Relaxed structures: Fm-3m Na2O(111) on P63mc ZnO(0001)B

3 cells of Na2O(111) on 4 of ZnO(0001)B, with [11-2] along [11-20]; the film is strained by −3.4% and −3.4% in the plane and +2.7% along its normal. The learned potential PET-MAD placed the film on the substrate, for up to three pairs of terminations. DFT then relaxed up to 6 Å on each side of the interface, with the rest of the substrate held and the rest of the film rigid, and the same atoms of each slab alone.

The interface (36 Na, 54 O and 36 Zn atoms), relaxed in r2SCAN+rVV10:
126
Lattice="6.4641 0 0 3.232 5.5981 0 0 0 56" pbc="T T F"
Zn 3.262 1.895 7.385
Zn 6.437 1.898 7.39
Zn 4.85 4.635 7.39
O 1.617 0.942 7.645
O 4.85 0.963 7.658
O 3.241 3.739 7.657
O 6.46 3.741 7.661
Zn 4.848 0.887 9.592
Zn 3.189 3.76 9.596
Zn 6.507 3.761 9.598
Zn 1.617 0.937 9.729
O 3.239 1.874 10.271
O 6.459 1.873 10.272
O 4.848 4.663 10.272
O 8.081 4.67 10.31
Zn 3.232 1.866 12.247
Zn 6.464 1.866 12.247
Zn 4.848 4.665 12.247
Zn 8.08 4.665 12.247
O 1.616 0.933 12.872
O 4.848 0.933 12.872
O 3.232 3.732 12.872
O 6.464 3.732 12.872
Zn 1.616 0.933 14.847
Zn 4.848 0.933 14.847
Zn 3.232 3.732 14.847
Zn 6.464 3.732 14.847
O 3.232 1.866 15.473
O 6.464 1.866 15.473
O 4.848 4.665 15.473
O 8.08 4.665 15.473
Zn 3.232 1.866 17.448
Zn 6.464 1.866 17.448
Zn 4.848 4.665 17.448
Zn 8.08 4.665 17.448
O 1.616 0.933 18.074
O 4.848 0.933 18.074
O 3.232 3.732 18.074
O 6.464 3.732 18.074
Zn 1.616 0.933 20.049
Zn 4.848 0.933 20.049
Zn 3.232 3.732 20.049
Zn 6.464 3.732 20.049
O 3.232 1.866 20.675
O 6.464 1.866 20.675
O 4.848 4.665 20.675
O 8.08 4.665 20.675
Zn 3.232 1.866 22.65
Zn 6.464 1.866 22.65
Zn 4.848 4.665 22.65
Zn 8.08 4.665 22.65
O 1.616 0.933 23.276
O 4.848 0.933 23.276
O 3.232 3.732 23.276
O 6.464 3.732 23.276
Zn 4.82 0.941 25.244
Zn 1.638 0.955 25.243
Zn 3.239 3.702 25.243
Zn 6.462 3.73 25.216
O 6.457 1.863 25.829
O 4.848 4.673 25.824
O 8.085 4.659 25.825
O 3.233 1.866 26.004
Zn 6.429 1.93 27.77
Zn 8.036 4.595 27.763
Zn 4.919 4.668 27.763
Zn 3.231 1.868 28.013
O 6.457 3.732 28.471
O 1.524 0.907 28.556
O 4.919 0.859 28.554
O 3.254 3.831 28.554
Zn 9.677 5.588 29.741
Na 4.661 3.21 30.448
Na 6.882 5.561 30.426
Na 7.823 2.397 30.468
O 0.035 0.011 31.547
O 3.246 1.867 31.652
O 6.477 3.733 31.741
Na 5.419 1.81 32.437
Na 2.208 3.789 32.429
Na 2.122 0.009 32.451
Na 3.247 1.875 34.013
Na 6.483 3.733 34.032
Na 0.018 0.006 34.107
O 2.155 0.01 34.879
O 5.408 1.853 34.878
O 2.185 3.751 34.877
Na 4.306 0.006 35.701
Na 1.105 1.889 35.702
Na 4.337 3.72 35.702
Na 2.172 0.005 37.3
Na 5.404 1.871 37.3
Na 2.172 3.737 37.3
O 4.327 0.006 38.124
O 1.095 1.872 38.124
O 4.327 3.738 38.124
Na 0.018 0.006 38.95
Na 3.25 1.872 38.95
Na 6.482 3.738 38.95
Na 4.326 0.005 40.539
Na 1.094 1.871 40.539
Na 4.326 3.737 40.539
O 0.017 0.006 41.363
O 3.249 1.872 41.363
O 6.481 3.738 41.363
Na 2.173 0.006 42.189
Na 5.405 1.872 42.189
Na 2.173 3.738 42.189
Na 0.017 0.005 43.779
Na 3.249 1.871 43.779
Na 6.481 3.737 43.779
O 2.175 0.006 44.594
O 5.407 1.872 44.594
O 2.175 3.738 44.594
Na 4.327 0.005 45.413
Na 1.095 1.871 45.413
Na 4.327 3.737 45.413
Na 2.179 0.008 46.996
Na 5.411 1.874 46.996
Na 2.179 3.74 46.996
O 4.333 0.01 47.827
O 1.101 1.876 47.827
O 4.333 3.742 47.827
Na 0.024 0.008 48.692
Na 3.256 1.874 48.692
Na 6.488 3.74 48.692

The strained slab of Fm-3m Na2O(111) alone (36 Na and 18 O atoms), relaxed in r2SCAN+rVV10:
54
Lattice="6.4641 0 0 3.232 5.5981 0 0 0 32" pbc="T T F"
Na 4.327 0.007 7.033
Na 1.095 1.873 7.033
Na 4.327 3.739 7.033
O 0.017 0.007 7.894
O 3.249 1.873 7.894
O 6.481 3.739 7.894
Na 2.172 0.007 8.717
Na 5.404 1.873 8.717
Na 2.172 3.74 8.717
Na 0.017 0.008 10.308
Na 3.249 1.874 10.308
Na 6.481 3.74 10.308
O 2.172 0.009 11.138
O 5.404 1.875 11.138
O 2.172 3.741 11.138
Na 4.327 0.009 11.963
Na 1.095 1.875 11.963
Na 4.327 3.741 11.963
Na 2.171 0.01 13.549
Na 5.403 1.876 13.549
Na 2.171 3.742 13.549
O 4.327 0.011 14.373
O 1.095 1.877 14.373
O 4.326 3.743 14.373
Na 0.018 0.011 15.198
Na 3.25 1.877 15.198
Na 6.482 3.743 15.198
Na 4.326 0.01 16.788
Na 1.094 1.876 16.788
Na 4.326 3.742 16.788
O 0.017 0.011 17.613
O 3.249 1.877 17.613
O 6.481 3.743 17.613
Na 2.172 0.011 18.438
Na 5.404 1.877 18.438
Na 2.172 3.743 18.438
Na 0.017 0.01 20.028
Na 3.249 1.876 20.028
Na 6.481 3.742 20.028
O 2.175 0.01 20.843
O 5.407 1.876 20.843
O 2.175 3.742 20.843
Na 4.327 0.01 21.662
Na 1.095 1.876 21.662
Na 4.327 3.742 21.662
Na 2.178 0.013 23.245
Na 5.41 1.879 23.245
Na 2.178 3.745 23.245
O 4.333 0.014 24.076
O 1.101 1.88 24.076
O 4.333 3.746 24.076
Na 0.023 0.012 24.941
Na 3.256 1.878 24.941
Na 6.487 3.744 24.941

The interface (36 Na, 54 O and 36 Zn atoms), relaxed in r2SCAN+rVV10:
126
Lattice="6.4641 0 0 3.232 5.5981 0 0 0 56" pbc="T T F"
O 6.467 0.006 6.65
Zn 1.461 0.849 7.677
Zn 5.008 0.848 7.675
Zn 3.236 3.92 7.674
O 3.234 1.876 8.109
Zn 6.466 3.741 8.312
O 6.464 1.903 8.569
O 4.874 4.66 8.574
O 8.056 4.659 8.572
Zn 3.234 1.869 10.188
Zn 6.466 1.839 10.519
Zn 4.822 4.685 10.523
Zn 8.108 4.684 10.521
O 1.668 0.968 11.054
O 4.8 0.967 11.053
O 3.234 3.676 11.053
O 6.465 3.735 11.09
Zn 1.616 0.933 13.034
Zn 4.848 0.933 13.034
Zn 3.232 3.732 13.034
Zn 6.464 3.732 13.034
O 3.232 1.866 13.659
O 6.464 1.866 13.659
O 4.848 4.665 13.659
O 8.08 4.665 13.659
Zn 3.232 1.866 15.634
Zn 6.464 1.866 15.634
Zn 4.848 4.665 15.634
Zn 8.08 4.665 15.634
O 1.616 0.933 16.26
O 4.848 0.933 16.26
O 3.232 3.732 16.26
O 6.464 3.732 16.26
Zn 1.616 0.933 18.235
Zn 4.848 0.933 18.235
Zn 3.232 3.732 18.235
Zn 6.464 3.732 18.235
O 3.232 1.866 18.861
O 6.464 1.866 18.861
O 4.848 4.665 18.861
O 8.08 4.665 18.861
Zn 3.232 1.866 20.836
Zn 6.464 1.866 20.836
Zn 4.848 4.665 20.836
Zn 8.08 4.665 20.836
O 1.616 0.933 21.462
O 4.848 0.933 21.462
O 3.232 3.732 21.462
O 6.464 3.732 21.462
Zn 1.616 0.933 23.437
Zn 4.848 0.933 23.437
Zn 3.232 3.732 23.437
Zn 6.464 3.732 23.437
O 3.232 1.866 24.063
O 6.464 1.866 24.063
O 4.848 4.665 24.063
O 8.08 4.665 24.063
Zn 6.47 1.833 26.023
Zn 3.202 1.875 26.022
Zn 4.873 4.684 26.023
Zn 8.08 4.663 26.024
O 1.616 0.931 26.65
O 4.824 0.925 26.663
O 6.481 3.712 26.663
O 3.238 3.754 26.663
Zn 4.763 1.118 28.598
Zn 6.346 3.561 28.598
Zn 3.44 3.71 28.597
Zn 1.618 0.931 28.67
O 6.43 1.774 29.219
O 3.174 1.938 29.22
O 4.944 4.677 29.22
Na 6.003 1.015 31.402
Na 2.731 2.694 31.402
Na 5.822 4.689 31.402
O 8.084 4.666 32.259
O 1.62 0.934 32.477
O 4.852 2.8 32.469
Na 3.794 0.91 33.156
Na 7.018 2.829 33.157
Na 3.745 4.661 33.155
Na 1.62 0.934 34.795
Na 4.852 2.801 34.796
Na 8.085 4.667 34.796
O 3.782 0.924 35.638
O 7.013 2.812 35.638
O 3.762 4.666 35.638
Na 5.933 0.94 36.454
Na 2.7 2.795 36.454
Na 5.924 4.667 36.454
Na 3.775 0.935 38.057
Na 7.007 2.801 38.057
Na 3.775 4.667 38.057
O 5.93 0.936 38.881
O 2.698 2.802 38.881
O 5.93 4.668 38.881
Na 1.621 0.936 39.707
Na 4.853 2.802 39.707
Na 8.086 4.668 39.707
Na 5.93 0.935 41.297
Na 2.698 2.801 41.297
Na 5.93 4.667 41.297
O 1.621 0.936 42.121
O 4.853 2.802 42.121
O 8.085 4.668 42.121
Na 3.776 0.936 42.946
Na 7.008 2.802 42.946
Na 3.776 4.668 42.946
Na 1.621 0.935 44.536
Na 4.853 2.801 44.536
Na 8.085 4.667 44.536
O 3.779 0.935 45.351
O 7.011 2.801 45.351
O 3.779 4.668 45.351
Na 5.931 0.935 46.17
Na 2.699 2.801 46.17
Na 5.931 4.667 46.17
Na 3.782 0.938 47.754
Na 7.014 2.804 47.754
Na 3.782 4.67 47.754
O 5.937 0.939 48.584
O 2.705 2.805 48.584
O 5.937 4.671 48.584
Na 1.627 0.937 49.449
Na 4.859 2.803 49.449
Na 8.091 4.67 49.449
